Relaxed point defects in Cu2HgSnTe4 (I-42m)

Each is one defect in a periodic cell, named by the atoms that it adds and removes. Nearby atoms may have rearranged, and its site needn't be the most stable one. Unless it was free, the lattice is the bulk crystal's, which may come from another functional.

One interstitial H atom (Cu12HHg6Sn6Te24, charge +1), loosely relaxed in r2SCAN:
49
Lattice="3.1295 -9.3886 -6.182 3.1295 9.3886 -6.182 9.3886 -3.1295 6.182" pbc="T T T"
Cu 6.287 -3.168 -9.269
H 8.551 0.581 -8.542
Te 4.716 -1.585 -7.976
Te 7.81 -4.742 -7.944
Te 11.003 -1.607 -7.889
Te 4.711 4.713 -7.938
Te 7.611 1.775 -7.711
Sn 6.212 -6.255 -6.196
Hg 9.316 -3.136 -6.17
Sn 6.123 -0.087 -6.084
Te 4.659 7.806 -4.476
Te 7.821 -7.755 -4.448
Te 4.705 -4.678 -4.448
Te 10.967 -4.689 -4.428
Te 7.803 -1.539 -4.391
Te 14.035 -1.537 -4.429
Te 10.979 1.537 -4.391
Te 4.671 1.578 -4.398
Te 7.776 4.742 -4.392
Cu 6.553 -9.67 -3.397
Cu 3.09 -6.212 -3.177
Cu 9.431 -6.273 -3.093
Cu 6.282 -3.163 -3.08
Cu 12.541 -3.16 -3.081
Cu 3.151 -0.036 -3.082
Cu 9.413 -0.03 -3.07
Cu 6.28 3.099 -3.071
Te 10.949 -7.864 -1.781
Te 7.879 -4.681 -1.786
Te 4.696 -1.603 -1.764
Te 10.958 -1.605 -1.761
Te 1.586 1.552 -1.783
Te 7.863 1.573 -1.768
Te 10.946 4.652 -1.77
Hg 12.453 -12.456 -0.046
Sn 9.382 -9.356 -0.006
Hg 12.45 -6.226 -0.019
Sn 3.121 -3.115 -0.009
Sn 9.376 -3.103 0.008
Hg 6.248 0.017 -0.027
Hg 12.46 0.05 -0.006
Sn 9.372 3.152 0.002
Hg 6.42 -6.089 0.135
Te 10.919 -4.661 1.767
Te 7.825 -1.57 1.759
Te 10.91 1.604 1.774
Cu 9.413 -6.278 3.097
Cu 6.289 -3.155 3.096
Cu 9.411 -0.033 3.095

One interstitial H atom (Cu12HHg6Sn6Te24, charge -1), loosely relaxed in r2SCAN:
49
Lattice="3.1295 -9.3886 -6.182 3.1295 9.3886 -6.182 9.3886 -3.1295 6.182" pbc="T T T"
Cu 6.239 -3.153 -9.359
Cu 9.412 -0.051 -9.26
Cu 6.279 2.997 -9.316
Te 7.753 -4.731 -7.997
Te 4.71 -1.584 -7.955
Te 4.756 4.673 -8.043
Te 11.022 -1.528 -7.937
Te 7.831 1.497 -7.925
Hg 9.329 -3.027 -6.331
Sn 6.23 -6.269 -6.216
Sn 6.233 -0.034 -6.21
Sn 6.199 6.233 -6.189
Hg 15.515 -3.073 -6.143
Hg 9.378 3.048 -6.092
Hg 3.14 -3.077 -6.041
Te 10.891 -4.636 -4.571
Te 4.675 1.509 -4.467
Te 4.691 7.824 -4.452
Te 7.768 -7.796 -4.419
Te 4.71 -4.773 -4.399
Te 7.739 -1.609 -4.441
Te 13.95 -1.563 -4.396
Te 10.914 1.436 -4.385
Te 7.766 4.705 -4.43
Cu 9.349 -6.19 -3.194
Cu 12.472 -3.224 -3.094
Cu 9.314 -0.098 -3.075
Cu 3.132 -0.046 -3.078
Cu 12.444 3.038 -3.085
Cu 6.214 3.096 -3.116
Cu 9.375 6.218 -3.094
Cu 6.265 -3.216 -3.048
H 12.401 -6.439 -2.924
Te 11.293 -7.489 -2.082
Te 10.896 -1.664 -1.787
Te 1.556 1.534 -1.765
Te 7.782 1.542 -1.794
Te 10.918 4.64 -1.763
Te 7.826 -4.743 -1.717
Te 4.67 -1.637 -1.75
Hg 12.552 -0.038 -0.15
Sn 9.53 -9.195 -0.106
Sn 9.353 -3.155 0.018
Hg 6.204 0.016 0.002
Sn 9.329 3.106 -0.038
Te 11.016 1.524 1.594
Te 10.863 -4.694 1.826
Te 7.815 -1.593 1.76
Cu 9.481 -0.061 2.981

One interstitial H atom (Cu12HHg6Sn6Te24, atomic moments summing to 0.7 μB), loosely relaxed in r2SCAN:
49
Lattice="3.1295 -9.3886 -6.182 3.1295 9.3886 -6.182 9.3886 -3.1295 6.182" pbc="T T T"
Cu 6.272 -3.11 -9.284
Te 7.792 -4.697 -7.957
Te 10.954 -1.547 -7.984
Te 7.831 1.563 -8.039
Te 4.722 -1.558 -7.93
Te 4.686 4.65 -7.93
Sn 6.231 -6.264 -6.236
Hg 15.561 -3.112 -6.193
Hg 9.274 -3.029 -6.196
Sn 6.208 6.235 -6.18
Sn 6.179 0.068 -6.103
Te 7.999 -7.779 -4.632
Te 4.697 -4.73 -4.464
Te 10.951 -4.646 -4.479
Te 7.739 -1.553 -4.362
Te 14.011 -1.536 -4.431
Te 10.941 1.518 -4.446
Te 7.762 4.678 -4.433
Te 4.715 7.846 -4.444
Te 4.57 1.55 -4.305
Cu 6.434 -9.344 -3.251
H 6 -7.805 -3.223
Cu 3.103 -6.26 -3.145
Cu 9.447 -6.251 -3.133
Cu 6.254 -3.226 -3.073
Cu 12.541 -3.173 -3.077
Cu 3.044 -0.099 -3.063
Cu 9.417 -0.058 -3.089
Cu 12.504 3.049 -3.077
Cu 6.211 3.103 -3.077
Cu 9.36 6.215 -3.116
Te 10.94 -7.865 -1.794
Te 7.853 -4.734 -1.778
Te 4.642 -1.669 -1.794
Te 10.949 -1.627 -1.753
Te 1.536 1.54 -1.771
Te 7.868 1.588 -1.839
Te 10.919 4.641 -1.782
Hg 6.376 -0.133 -0.183
Sn 9.364 -9.375 -0.037
Hg 6.23 -6.257 -0.026
Hg 12.504 -6.24 -0.046
Sn 9.383 -3.172 -0.012
Hg 12.454 -0.02 0.046
Sn 9.34 3.14 -0.009
Te 10.891 -4.748 1.749
Te 7.837 -1.623 1.742
Te 10.905 1.624 1.761
Cu 9.393 -0.03 3.068

One interstitial S atom (Cu12Hg6SSn6Te24, charge -2), loosely relaxed in r2SCAN:
49
Lattice="3.1295 -9.3886 -6.182 3.1295 9.3886 -6.182 9.3886 -3.1295 6.182" pbc="T T T"
Cu 6.192 -3.147 -9.235
Te 7.977 1.335 -8.093
Te 7.869 -4.646 -7.952
Te 4.787 4.762 -7.916
Te 4.723 -1.552 -7.846
Te 11.11 -1.51 -7.706
Hg 9.4 2.958 -6.314
Sn 6.293 -6.151 -6.181
Sn 6.297 0.095 -6.173
Hg 3.155 3.257 -6.196
Hg 9.413 -3.081 -6.103
Sn 12.534 0.034 -5.944
Te 4.412 7.803 -4.554
Te 7.754 4.376 -4.549
Te 7.86 -7.559 -4.412
Te 4.727 -4.681 -4.417
Te 11.032 -4.675 -4.35
Te 7.815 -1.486 -4.381
Te 4.652 1.569 -4.414
Te 14.208 -1.497 -4.328
Te 10.966 1.63 -4.301
Cu 6.456 -9.583 -3.434
Cu 6.32 -3.159 -3.113
Cu 12.648 -3.115 -3.065
Cu 3.066 0.03 -3.144
Cu 3.29 -6.268 -2.956
Cu 9.479 -6.189 -2.972
Cu 9.409 0.02 -3.023
Cu 6.249 3.002 -3.006
Cu 12.502 3.187 -2.941
Te 4.602 -1.634 -1.984
Te 10.749 4.787 -1.907
Te 11.025 -1.564 -1.772
Te 10.928 -7.88 -1.66
Te 7.877 -4.627 -1.704
Te 1.637 1.607 -1.701
Te 7.829 1.527 -1.636
Hg 6.114 -0.066 -0.086
Hg 12.313 6.291 -0.144
Hg 12.488 -6.231 0.049
Sn 9.493 -3.095 0.009
Sn 9.416 3.18 0.024
Sn 3.237 -3.006 0.112
S 4.687 -1.578 1.591
Te 8.053 -1.562 1.749
Te 10.904 -4.697 1.797
Te 10.909 1.577 1.807
Cu 6.092 -3.068 2.67
Cu 9.451 0.007 3.197

One interstitial S atom (Cu12Hg6SSn6Te24), loosely relaxed in r2SCAN:
49
Lattice="3.1295 -9.3886 -6.182 3.1295 9.3886 -6.182 9.3886 -3.1295 6.182" pbc="T T T"
Cu 9.521 -0.325 -9.362
Cu 6.31 -3.24 -9.29
Te 4.83 -1.526 -8.055
Te 11.105 -1.792 -7.99
Te 7.818 -4.8 -7.912
Te 4.627 4.716 -7.947
Te 7.165 2.431 -7.61
S 8.648 0.379 -7.435
Sn 12.394 0.005 -6.272
Sn 6.202 -6.294 -6.184
Hg 9.365 -3.154 -6.16
Hg 15.577 -3.073 -6.194
Sn 6.425 -0.073 -6.225
Sn 6.22 6.237 -6.166
Hg 3.213 2.996 -6.084
Te 4.7 -4.578 -4.578
Te 13.958 -1.507 -4.508
Te 10.894 1.53 -4.456
Te 4.64 7.774 -4.487
Te 7.715 -7.847 -4.382
Te 10.995 -4.762 -4.415
Te 4.758 1.39 -4.357
Te 7.841 -1.649 -4.328
Te 7.697 4.789 -4.234
Cu 2.933 -6.014 -3.488
Cu 9.4 -6.348 -3.126
Cu 12.55 -3.164 -3.102
Cu 3.115 -0.101 -3.073
Cu 9.42 -0.071 -3.061
Cu 6.281 -3.21 -3.047
Cu 6.251 3.004 -3.029
Te 10.935 -7.888 -1.78
Te 7.883 -4.739 -1.776
Te 11.004 -1.615 -1.753
Te 1.575 1.518 -1.777
Te 4.674 -1.664 -1.744
Te 7.86 1.499 -1.731
Te 11.007 4.557 -1.727
Hg 12.489 -6.112 -0.177
Sn 9.389 -3.117 -0.031
Hg 6.172 0.012 0.016
Sn 9.394 3.061 0.025
Hg 6.314 -5.935 0.196
Te 10.91 -4.704 1.717
Te 7.844 -1.598 1.736
Te 10.956 1.507 1.763
Cu 9.363 -6.324 2.995
Cu 6.456 -3.271 3.081
Cu 9.407 -0.056 3.105

One interstitial S atom (Cu12Hg6SSn6Te24, charge -1, atomic moments summing to 0.7 μB), loosely relaxed in r2SCAN:
49
Lattice="3.1295 -9.3886 -6.182 3.1295 9.3886 -6.182 9.3886 -3.1295 6.182" pbc="T T T"
Cu 6.478 -2.971 -9.135
Te 4.783 4.757 -7.967
Te 10.967 -1.561 -7.899
Te 4.754 -1.503 -7.931
Te 7.833 1.566 -7.918
Te 7.868 -4.685 -7.845
Sn 6.25 -6.298 -6.196
Hg 3.162 -3.167 -6.239
Sn 6.267 0.028 -6.161
Hg 9.488 -3.18 -6.076
Te 4.571 1.535 -4.538
Te 11.004 1.56 -4.454
Te 7.707 4.746 -4.485
Te 7.832 -7.763 -4.408
Te 11.066 -4.781 -4.385
Te 4.756 -4.71 -4.447
Te 7.817 -1.56 -4.443
Te 14.082 -1.531 -4.409
Te 4.767 7.936 -4.442
Cu 5.999 3.242 -3.326
Cu 9.372 0.04 -3.175
Cu 3.184 -6.257 -3.111
Cu 9.417 -6.24 -3.057
Cu 6.293 -3.138 -3.082
Cu 3.045 -0.024 -3.139
Cu 6.325 -9.357 -3.047
Cu 12.539 -3.1 -3.049
Cu 9.217 5.996 -2.867
Te 7.76 1.806 -2.218
Te 10.969 -7.873 -1.807
Te 4.703 -1.51 -1.827
Te 10.898 -1.538 -1.799
Te 1.511 1.611 -1.815
Te 7.859 -4.658 -1.745
Te 10.857 4.448 -1.618
Hg 6.131 0.352 -0.32
Hg 12.441 0.126 -0.095
Hg 12.413 6.226 -0.077
Sn 9.431 -9.369 -0.009
Hg 6.266 -6.195 0.011
Sn 9.405 -3.116 0.048
Sn 3.14 -3 -0.037
Sn 9.254 2.729 0.099
S 8.474 0.408 0.738
Te 10.983 -4.777 1.682
Te 11.278 1.725 1.908
Te 8.102 -2.181 2.323
Cu 9.412 0.079 2.778
Cu 9.413 -6.267 3.105

One interstitial Li atom (Cu12Hg6LiSn6Te24, charge -1), relaxed in r2SCAN:
49
Lattice="3.1295 -9.3886 -6.182 3.1295 9.3886 -6.182 9.3886 -3.1295 6.182" pbc="T T T"
Cu 6.308 -3.21 -9.271
Cu 6.26 3.093 -9.256
Cu 9.391 -0.043 -9.211
Te 4.805 -1.519 -8.041
Te 7.85 -4.719 -7.888
Te 10.937 -1.605 -7.876
Te 7.831 1.54 -7.908
Te 4.716 4.665 -7.919
Sn 6.256 -6.29 -6.209
Hg 3.32 -3.04 -6.233
Sn 6.253 0.009 -6.151
Sn 6.26 6.244 -6.18
Sn 12.481 -0.049 -6.138
Hg 9.356 3.145 -6.11
Hg 9.378 -3.223 -6.035
Te 7.79 -7.856 -4.41
Te 4.716 -4.748 -4.431
Te 14.047 -1.589 -4.386
Te 7.819 -1.513 -4.375
Te 10.979 1.549 -4.388
Te 4.737 1.604 -4.402
Te 7.802 4.743 -4.369
Te 4.729 7.774 -4.397
Te 10.881 -4.761 -4.251
Cu 6.257 -3.141 -3.109
Cu 3.119 0.044 -3.143
Cu 9.301 -6.333 -2.953
Cu 12.473 -3.138 -3.037
Cu 9.38 0.04 -3.011
Cu 6.306 3.122 -3.009
Te 11.336 4.999 -2.219
Te 4.623 -1.606 -1.826
Te 10.946 -7.859 -1.654
Te 7.773 -4.68 -1.704
Te 10.942 -1.559 -1.721
Te 1.559 1.534 -1.743
Te 7.946 1.694 -1.648
Hg 6.212 0.006 -0.182
Sn 9.69 3.567 -0.114
Sn 9.386 -3.12 0.002
Hg 12.479 6.186 0.042
Hg 12.443 0.041 0.082
Te 11.052 -4.692 1.644
Li 7.825 1.609 1.571
Te 7.797 -1.481 1.681
Te 10.886 1.585 1.809
Cu 9.55 -6.328 2.973
Cu 6.236 -3.03 3.053
Cu 9.37 -0.021 3.146

One interstitial Li atom (Cu32Hg16LiSn16Te64, charge +1), relaxed in r2SCAN:
129
Lattice="0 -12.5181 -12.3641 -12.5181 0 -12.3641 12.5181 0 -12.3641" pbc="T T T"
Te 1.53 -10.986 -32.676
Hg -3.141 -9.391 -30.89
Hg 3.012 -9.492 -30.809
Te -1.55 -10.972 -29.145
Te 4.718 -10.983 -29.124
Te 1.526 -7.788 -29.124
Cu -0.01 -9.393 -27.807
Cu 6.257 -9.387 -27.806
Cu 3.126 -6.257 -27.802
Te -4.688 -10.942 -26.501
Te 1.573 -10.944 -26.48
Te 7.838 -10.943 -26.487
Te -1.586 -7.836 -26.478
Te 4.677 -7.84 -26.479
Te 1.571 -4.674 -26.486
Hg 6.25 -12.505 -24.706
Sn -3.134 -9.408 -24.747
Sn 3.122 -9.389 -24.73
Hg 0.004 -6.258 -24.706
Hg 6.251 -6.254 -24.707
Hg -0.035 -0.02 -24.695
Li -7.711 -7.669 -23.061
Te -7.861 -10.899 -22.982
Te -1.592 -10.92 -22.956
Te 4.67 -10.925 -22.961
Te 10.93 -10.918 -22.965
Te -4.671 -7.829 -22.961
Te 1.586 -7.842 -22.963
Te 7.839 -7.845 -22.965
Te -1.582 -4.667 -22.961
Te 4.666 -4.668 -22.963
Te 1.589 -1.576 -22.969
Cu -9.383 -12.511 -21.638
Cu -3.134 -12.516 -21.647
Cu 3.132 -12.514 -21.638
Cu 9.391 -12.513 -21.636
Cu -6.273 -9.369 -21.583
Cu 0.004 -9.385 -21.636
Cu 6.258 -9.387 -21.635
Cu -9.39 -6.252 -21.577
Cu 3.131 -6.26 -21.637
Cu 9.382 -6.261 -21.639
Cu -3.116 -6.248 -21.619
Cu -6.25 -3.118 -21.617
Cu 0.007 -3.124 -21.634
Cu 6.253 -3.129 -21.639
Te -4.714 -10.971 -20.311
Te 1.554 -10.965 -20.31
Te 7.809 -10.967 -20.309
Te -1.541 -7.808 -20.299
Te 4.709 -7.809 -20.307
Te 10.958 -7.812 -20.307
Te -4.697 -4.698 -20.303
Te 1.555 -4.708 -20.309
Te 7.806 -4.708 -20.312
Te -1.555 -1.554 -20.308
Te 4.701 -1.554 -20.309
Te -7.842 -7.828 -20.184
Sn -6.281 -12.511 -18.56
Sn -0.005 -12.511 -18.562
Sn 6.255 -6.255 -18.555
Sn 12.51 -6.268 -18.557
Sn 6.265 -12.511 -18.547
Hg -3.145 -9.365 -18.539
Hg 3.127 -9.38 -18.535
Sn -6.231 -6.22 -18.521
Sn 0.002 -6.245 -18.547
Hg -9.376 -3.128 -18.532
Hg -3.124 -3.115 -18.515
Hg 3.12 -3.128 -18.527
Hg 9.375 -3.126 -18.542
Sn -0.018 -0.013 -18.542
Te -1.565 -10.972 -16.805
Te 4.712 -10.968 -16.786
Te -4.719 -7.802 -16.77
Te 1.545 -7.796 -16.784
Te 7.791 -7.8 -16.783
Te -7.813 -4.711 -16.768
Te -1.551 -4.718 -16.777
Te 4.709 -4.72 -16.785
Te 10.976 -4.71 -16.799
Te -4.722 -1.543 -16.776
Te 1.541 -1.543 -16.778
Te 7.796 -1.525 -16.799
Cu -3.135 -12.513 -15.462
Cu -0.025 -9.379 -15.489
Cu 9.406 -6.271 -15.483
Cu -0.005 -3.131 -15.457
Cu 6.244 -3.108 -15.487
Cu -3.129 -0.005 -15.455
Cu 6.246 -9.378 -15.444
Cu -3.129 -6.261 -15.444
Cu 3.139 -6.269 -15.442
Cu -6.262 -3.127 -15.446
Cu 3.124 -0.009 -15.44
Te 1.516 -10.995 -14.199
Te 7.889 -4.625 -14.193
Te -1.573 -7.84 -14.116
Te 4.676 -7.841 -14.069
Te -4.683 -4.682 -14.12
Te 1.574 -4.688 -14.134
Te -7.841 -1.572 -14.119
Te -1.577 -1.579 -14.12
Te 4.681 -1.587 -14.113
Te 10.931 -1.582 -14.138
Sn 3.032 -9.473 -12.445
Sn -3.139 -9.382 -12.37
Hg -0.023 -6.23 -12.351
Hg 6.387 -6.125 -12.427
Sn -9.391 -3.128 -12.37
Sn -3.137 -3.125 -12.372
Sn 3.101 -3.126 -12.382
Sn 9.403 -3.108 -12.355
Hg -6.247 -0.005 -12.354
Hg -0.01 0 -12.341
Te 1.606 -7.849 -10.617
Te -1.599 -4.667 -10.595
Te 4.679 -4.662 -10.596
Te -4.681 -1.585 -10.599
Te 1.587 -1.586 -10.592
Te 7.841 -1.579 -10.599
Cu 0.001 -9.379 -9.27
Cu -0.011 -3.122 -9.281
Te 1.535 -4.701 -7.94
Te -1.556 -1.544 -7.946
Te 4.708 -1.541 -7.935
Te 1.533 -1.551 -4.437
Cu -0.002 -3.129 -3.098
Cu 3.134 -0.02 -3.122

One interstitial F atom (Cu12FHg6Sn6Te24, charge -1), loosely relaxed in r2SCAN:
49
Lattice="3.1295 -9.3886 -6.182 3.1295 9.3886 -6.182 9.3886 -3.1295 6.182" pbc="T T T"
Te 7.745 -1.564 -10.539
Cu 6.21 -3.173 -9.266
Cu 9.408 -0.02 -9.262
Cu 6.276 3.175 -9.209
Te 7.819 -4.727 -7.949
Te 4.703 -1.563 -7.908
Te 11.025 -1.545 -7.934
Te 7.828 1.536 -7.939
Te 4.853 4.823 -7.834
Hg 3.184 3.251 -6.251
Sn 6.262 -6.243 -6.166
Hg 9.409 -3.1 -6.216
Sn 6.254 0.028 -6.168
Hg 15.624 -3.107 -6.143
Sn 12.515 0.007 -6.136
Te 7.808 -7.778 -4.418
Te 4.719 -4.697 -4.423
Te 10.988 -4.693 -4.411
Te 7.841 -1.514 -4.432
Te 14.088 -1.499 -4.375
Te 4.695 1.58 -4.444
Te 11.023 1.594 -4.392
Te 7.837 4.625 -4.369
Cu 3.113 0.018 -3.158
Cu 9.417 -6.275 -3.095
Cu 6.314 -3.137 -3.123
Cu 12.551 -3.124 -3.065
Cu 9.445 0.01 -3.104
Cu 6.28 3.071 -3.061
Cu 9.428 6.212 -3.086
Cu 12.598 3.113 -2.989
Te 4.693 -1.564 -1.9
Te 7.865 -4.677 -1.766
Te 10.952 -7.874 -1.744
Te 10.97 -1.569 -1.746
Te 1.602 1.563 -1.74
Te 7.893 1.571 -1.742
Te 10.972 4.674 -1.726
Hg 6.209 0.008 -0.068
Hg 6.251 -6.254 -0.003
Hg 12.468 -6.244 0.023
Sn 9.378 -3.089 0.004
Sn 9.399 3.148 0.021
Sn 3.356 -2.892 0.199
F 4.592 -1.645 1.318
Te 10.895 -4.658 1.764
Te 7.842 -1.569 1.755
Te 10.909 1.559 1.766
Cu 9.41 -0.046 3.114

One interstitial F atom (Cu12FHg6Sn6Te24, charge +1), loosely relaxed in r2SCAN:
49
Lattice="3.1295 -9.3886 -6.182 3.1295 9.3886 -6.182 9.3886 -3.1295 6.182" pbc="T T T"
Cu 6.246 -3.113 -9.278
Te 4.697 -1.493 -7.996
Te 7.756 -4.708 -7.93
Te 11.113 -1.737 -7.947
Te 4.735 4.639 -7.879
F 8.863 0.51 -7.824
Te 7.414 2.049 -7.633
Sn 6.211 -6.271 -6.186
Hg 9.319 -3.086 -6.206
Hg 15.594 -3.077 -6.167
Sn 6.06 0.06 -6.101
Te 4.713 -4.624 -4.501
Te 7.773 -1.462 -4.474
Te 13.982 -1.5 -4.465
Te 10.94 1.553 -4.452
Te 7.793 -7.79 -4.433
Te 10.939 -4.651 -4.432
Te 4.683 7.827 -4.437
Te 4.584 1.581 -4.317
Te 7.757 4.764 -4.31
Cu 6.614 -9.733 -3.33
Cu 3.05 -6.145 -3.299
Cu 9.386 -6.251 -3.138
Cu 6.291 -3.093 -3.128
Cu 12.481 -3.087 -3.079
Cu 9.362 0.019 -3.12
Cu 12.569 3.034 -3.121
Cu 3.052 -0.029 -3.021
Cu 6.212 3.125 -3.039
Te 10.908 -7.828 -1.796
Te 7.854 -4.648 -1.818
Te 4.67 -1.595 -1.775
Te 10.899 -1.551 -1.771
Te 1.511 1.591 -1.751
Te 7.823 1.588 -1.77
Te 11.032 4.573 -1.733
Sn 9.326 -9.358 -0.067
Hg 12.457 -6.193 -0.081
Sn 3.143 -3.098 0.032
Sn 9.375 -3.111 -0.006
Hg 6.233 0.018 -0.022
Sn 9.329 3.164 0.002
Hg 6.367 -5.992 0.138
Hg 12.39 0.008 0.066
Te 7.839 -1.578 1.741
Te 10.914 -4.682 1.759
Te 10.875 1.643 1.782
Cu 6.426 -3.244 3.09
Cu 9.368 0.011 3.084

One interstitial Zn atom (Cu12Hg6Sn6Te24Zn), loosely relaxed in r2SCAN:
49
Lattice="3.1295 -9.3886 -6.182 3.1295 9.3886 -6.182 9.3886 -3.1295 6.182" pbc="T T T"
Cu 6.34 -3.135 -9.265
Cu 9.399 0.022 -9.233
Te 7.87 -4.742 -7.956
Te 4.751 -1.544 -7.987
Te 11.024 -1.498 -7.964
Te 4.764 4.749 -7.975
Te 7.824 1.558 -7.907
Hg 9.405 -3.059 -6.266
Sn 6.229 -6.214 -6.235
Sn 6.256 -0.002 -6.181
Hg 3.227 3.162 -6.239
Hg 3.219 -2.977 -6.123
Sn 12.527 0.012 -6.124
Te 7.743 -7.776 -4.459
Te 7.782 -1.602 -4.469
Te 4.67 1.514 -4.457
Te 4.706 -4.715 -4.432
Te 10.96 -4.515 -4.422
Te 14.088 -1.544 -4.391
Te 10.951 1.548 -4.403
Te 7.804 4.741 -4.414
Te 4.74 7.851 -4.411
Cu 9.413 -6.2 -3.175
Cu 9.393 -0.08 -3.194
Cu 6.25 3.106 -3.198
Cu 3.155 -6.275 -3.085
Cu 6.266 -3.167 -3.086
Cu 3.082 -0.016 -3.106
Cu 12.537 -3.08 -3.02
Cu 12.445 3.124 -3.011
Cu 9.402 6.194 -2.99
Te 7.885 1.578 -2.008
Te 7.854 -4.69 -1.757
Te 4.664 -1.596 -1.808
Te 10.976 -7.808 -1.676
Te 10.939 -1.544 -1.735
Te 1.554 1.552 -1.747
Te 10.839 4.565 -1.618
Hg 6.269 0.057 -0.207
Hg 6.265 -6.219 0.023
Sn 3.136 -3.092 0.016
Sn 9.41 -3.123 -0.013
Hg 12.452 6.217 -0.008
Sn 9.187 2.927 0.157
Zn 7.682 1.405 1.743
Te 10.867 -4.697 1.787
Te 7.804 -1.65 1.751
Te 11.118 1.543 1.763
Cu 9.434 -0.013 3.027

One interstitial Zn atom (Cu12Hg6Sn6Te24Zn, charge -2), relaxed in r2SCAN:
49
Lattice="3.1295 -9.3886 -6.182 3.1295 9.3886 -6.182 9.3886 -3.1295 6.182" pbc="T T T"
Cu 6.218 -3.128 -9.392
Cu 6.279 3.025 -9.289
Cu 9.376 -0.075 -9.19
Te 4.753 4.7 -8.047
Te 4.717 -1.637 -7.881
Te 7.862 1.548 -7.909
Te 10.728 -1.704 -7.749
Sn 6.268 -6.331 -6.188
Hg 9.018 -3.186 -6.195
Sn 6.256 -0.026 -6.238
Sn 6.218 6.229 -6.188
Hg 2.97 -3.224 -5.741
Te 10.912 -4.605 -4.615
Te 4.685 1.508 -4.487
Te 7.809 4.683 -4.464
Te 4.692 7.834 -4.462
Te 4.762 -4.798 -4.368
Te 7.685 -1.557 -4.353
Te 14.033 -1.59 -4.431
Te 10.934 1.474 -4.397
Te 7.884 -7.896 -4.322
Cu 9.535 -6.263 -3.184
Cu 12.587 -3.273 -3.159
Cu 6.249 3.083 -3.158
Cu 9.399 -0.11 -3.094
Cu 3.113 -0.027 -3.099
Cu 12.442 3.087 -3.073
Cu 6.277 -3.248 -2.992
Cu 9.202 6.222 -2.94
Zn 9.903 -8.722 -2.55
Te 11.792 -7.056 -2.147
Te 10.973 -1.732 -1.876
Te 4.568 4.588 -1.884
Te 7.974 -4.742 -1.771
Te 4.659 -1.647 -1.768
Te 7.833 1.523 -1.846
Te 1.547 1.572 -1.804
Te 10.876 4.651 -1.773
Hg 12.575 -0.122 -0.236
Sn 9.372 -9.387 -0.067
Hg 6.23 0.001 -0.097
Hg 12.459 -12.487 -0.04
Hg 6.378 -6.256 -0.017
Sn 9.328 3.092 -0.047
Sn 9.241 -2.935 0.071
Te 11.068 1.511 1.508
Te 10.794 -4.619 1.821
Te 7.524 -1.314 2.087
Cu 9.491 0.09 3.03

One interstitial Zn atom (Cu12Hg6Sn6Te24Zn, charge -4), loosely relaxed in r2SCAN:
49
Lattice="3.1295 -9.3886 -6.182 3.1295 9.3886 -6.182 9.3886 -3.1295 6.182" pbc="T T T"
Cu 6.242 -3.033 -9.463
Cu 9.447 -0.071 -9.137
Te 4.797 4.717 -8.07
Te 4.682 -1.689 -7.895
Te 7.889 1.563 -7.892
Te 10.642 -1.799 -7.665
Sn 6.187 -6.663 -6.377
Sn 6.247 -0.048 -6.292
Hg 8.884 -3.363 -6.169
Sn 12.411 -0.041 -6.222
Sn 6.229 6.259 -6.189
Hg 2.927 -3.562 -5.606
Te 10.946 -4.618 -4.588
Te 14.113 -1.565 -4.488
Te 4.68 1.467 -4.519
Te 7.781 4.66 -4.477
Te 4.734 7.942 -4.514
Te 4.965 -4.846 -4.364
Te 7.675 -1.556 -4.369
Te 10.877 1.472 -4.363
Te 7.872 -7.597 -4.006
Cu 12.676 -3.265 -3.222
Cu 3.17 -0.187 -3.203
Cu 6.22 3.062 -3.163
Cu 3.235 -6.323 -3.145
Cu 9.333 -0.099 -3.052
Cu 12.42 3.067 -3.058
Cu 9.727 -6.112 -2.888
Cu 6.32 -3.205 -2.91
Cu 9.141 6.18 -2.895
Zn 9.762 -8.601 -2.45
Te 1.422 1.445 -2.258
Te 11.932 -7.218 -2.075
Te 11.027 -1.723 -1.972
Te 4.467 4.552 -1.962
Te 7.724 1.477 -1.77
Te 10.862 4.652 -1.779
Te 4.703 -1.588 -1.7
Te 8.081 -4.577 -1.616
Hg 12.635 -0.165 -0.316
Sn 9.3 3.085 -0.083
Hg 6.439 -6.199 -0.043
Sn 9.373 -2.706 0.226
Hg 5.953 0.219 0.157
Te 11.128 1.55 1.391
Te 10.819 -4.755 1.729
Te 7.307 -1.219 2.214
Cu 9.486 0.089 2.697
Hg 9.432 -2.952 5.982

One interstitial Zn atom (Cu12Hg6Sn6Te24Zn, charge -3, atomic moments summing to 0.7 μB), relaxed in r2SCAN:
49
Lattice="3.1295 -9.3886 -6.182 3.1295 9.3886 -6.182 9.3886 -3.1295 6.182" pbc="T T T"
Cu 6.225 -3.081 -9.433
Cu 6.301 3.049 -9.3
Cu 9.379 -0.097 -9.154
Te 4.757 4.715 -8.052
Te 4.695 -1.662 -7.889
Te 7.864 1.559 -7.913
Te 10.694 -1.745 -7.702
Sn 6.248 -0.036 -6.27
Sn 6.259 -6.393 -6.227
Hg 8.957 -3.262 -6.187
Sn 12.468 -0.013 -6.242
Sn 6.221 6.24 -6.189
Te 10.925 -4.623 -4.619
Te 14.07 -1.578 -4.463
Te 4.69 1.493 -4.504
Te 7.804 4.675 -4.473
Te 4.703 7.876 -4.496
Te 4.788 -4.77 -4.365
Te 7.678 -1.551 -4.363
Te 10.911 1.488 -4.395
Te 7.899 -7.835 -4.163
Cu 12.634 -3.283 -3.212
Cu 6.25 3.068 -3.162
Cu 9.626 -6.232 -3.087
Cu 3.15 -0.078 -3.125
Cu 9.38 -0.102 -3.094
Cu 12.433 3.09 -3.074
Cu 6.285 -3.222 -2.965
Cu 9.166 6.194 -2.9
Zn 9.878 -8.701 -2.516
Te 11.864 -7.117 -2.103
Te 11.019 -1.727 -1.956
Te 1.532 1.533 -1.937
Te 4.547 4.599 -1.949
Te 8.005 -4.714 -1.765
Te 7.79 1.484 -1.81
Te 10.864 4.639 -1.762
Te 4.687 -1.625 -1.724
Hg 12.588 -0.148 -0.272
Sn 9.315 3.067 -0.058
Hg 6.395 -6.227 -0.044
Sn 9.238 -2.829 0.046
Hg 6.165 0.048 0.048
Hg 12.257 -6.441 0.51
Te 11.096 1.522 1.471
Te 10.762 -4.598 1.807
Te 7.49 -1.318 2.186
Cu 9.526 0.085 2.95
Hg 9.362 -3.042 6.068
